Relaxed surfaces of Hf4PdAu (P4/mmm)

Miller indices refer to the conventional cell with roughly a = 3.2 Å, c = 11.3 Å. A slab's termination, or an adsorbate's site, needn't be the most stable one. Unless it was free, the lattice is the bulk crystal's, which may come from another functional.

A (001) slab (2 Au, 8 Hf and 2 Pd atoms), relaxed in r2SCAN:
12
Lattice="4.5924 0 0 0 4.5924 0 0 0 26.2598" pbc="T T F"
Au 2.296 0 7.707
Hf 0 0 9.396
Hf 2.296 2.296 9.396
Hf 2.296 0 11.448
Hf 0 2.296 11.366
Pd 0 0 13.13
Pd 2.296 2.296 13.13
Hf 0 2.296 14.812
Hf 2.296 0 14.894
Hf 0 0 16.863
Hf 2.296 2.296 16.863
Au 0 2.296 18.553

A (001) slab with Au beyond the crystal's formula (2 Au, 4 Hf and 1 Pd atoms), relaxed in r2SCAN:
7
Lattice="3.2473 0 0 0 3.2473 0 0 0 26.2598" pbc="T T F"
Au 1.624 1.624 7.654
Hf 0 0 9.347
Hf 1.624 1.624 11.391
Pd 0 0 13.13
Hf 1.624 1.624 14.869
Hf 0 0 16.913
Au 1.624 1.624 18.606

A (001) slab with Pd2 beyond the crystal's formula (2 Au, 8 Hf and 4 Pd atoms), relaxed in r2SCAN:
14
Lattice="4.5924 0 0 0 4.5924 0 0 0 26.2598" pbc="T T F"
Au 0 2.296 7.625
Pd 2.296 0 7.831
Hf 0 0 9.359
Hf 2.296 2.296 9.359
Hf 2.296 0 11.39
Hf 0 2.296 11.416
Pd 0 0 13.13
Pd 2.296 2.296 13.13
Hf 0 2.296 14.844
Hf 2.296 0 14.87
Hf 0 0 16.901
Hf 2.296 2.296 16.901
Pd 2.296 0 18.429
Au 0 2.296 18.634

A (001) slab (2 Au, 8 Hf and 2 Pd atoms), relaxed in r2SCAN:
12
Lattice="4.5924 0 0 0 4.5924 0 0 0 26.2598" pbc="T T F"
Pd 0 0 7.792
Hf 2.296 0 9.229
Hf 0 2.296 9.229
Hf 2.296 2.296 11.23
Hf 0 0 11.266
Au 2.296 0 13.13
Au 0 2.296 13.13
Hf 0 0 15.03
Hf 2.296 2.296 14.994
Hf 2.296 0 17.031
Hf 0 2.296 17.031
Pd 2.296 2.296 18.467
